LaSnTe3 (P-31m)

LaSnTe3 was built from YSiTe3 (P-31m; itself a constructed crystal) by replacing Y by La, then replacing Si by Sn.

Method
We optimised the atoms and lattice with plane-wave r2SCAN+D3(BJ) in VASP, keeping the symmetry. For comparison we relaxed it with the hybrid HSE06+D3 (VASP), rev-vdW-DF2 (VASP) and the machine-learned potential MACE-MPA-0+D3(BJ).

Computing times, on virtual CPUs of a shared AMD EPYC server
Method | k-points | One run
r2SCAN+D3(BJ) (VASP) | 4×4×4 | 5.4 min on 2 CPUs
rev-vdW-DF2 (VASP) | 4×4×4 | 2.5 min on 4 CPUs
r2SCAN+rVV10 (VASP) | 4×4×4 | 11 min on 2 CPUs
MGGAC (VASP) | 4×4×4 | 8.1 min on 1 CPU
HSE06+D3 (VASP) | 2×2×2 | 4.2 min on 8 CPUs
revM06 (VASP) | 2×2×2 | 4.7 min on 6 CPUs
MACE-MPA-0+D3(BJ) | n/a | under 1 s on 1 CPU
One run is the wall time to compute the 10-atom cell from scratch, at fixed geometry with those k-points, plus any analysis of its bands, orbitals and charges, which differs between methods. Semilocal runs correct the energies, forces and stresses of HSE06+D3 (VASP) for a coarse k-mesh, and a single run's time leaves them out.

Spin-orbit coupling is left out of the properties listed below, though the crystal holds Te. HSE06+D3 (VASP): In tests on layered crystals, this functional mostly had a layer's own lattice within 1%, but put the layers 2 to 3% too far apart. The HSE06+D3 k-mesh is coarse, which can put its gap about 0.05 eV off.

Structure
Trigonal, P-31m (No. 162), with a = 7.720 Å, c = 7.471 Å
Sn 2e (0, 0, 0.184)
La 2c (1/3, 2/3, 0)
Te 6k (0, 0.3473, 0.278)

La has 6 Te at 3.27 Å.

Properties
Property | r2SCAN+D3(BJ) | HSE06+D3 | rev-vdW-DF2 | MACE-MPA-0+D3(BJ)
Band gap (eV) | 0.75 | 1.11 | 0.42 | n/a
Formation energy (eV/atom) | −0.932 | n/a | −0.758 | −0.760
Volume per atom (Å³) | 38.56 | 39.19 | 37.94 | 35.80
Bulk modulus (GPa) | n/a | n/a | n/a | 26
Harmonic-mean electron mass (m_e) | 0.581 | n/a | 0.483 | n/a
Harmonic-mean hole mass (m_e) | 0.90 | n/a | 0.49 | n/a

In r2SCAN+D3(BJ) the gap is nearly direct; the valence edge is mainly Te p; the conduction edge is mainly La d and Sn p. revM06 typically makes a semiconductor's gap 1.3 eV too wide. The hybrid revM06 in the program VASP disagrees on the band gap, giving 2.41 eV. r2SCAN+D3(BJ) in the program GPAW has no result, as it didn't converge within the allowed steps.

Stability
At 0 K, MACE-MPA-0+D3(BJ) finds no imaginary vibration in a supercell of 80 atoms.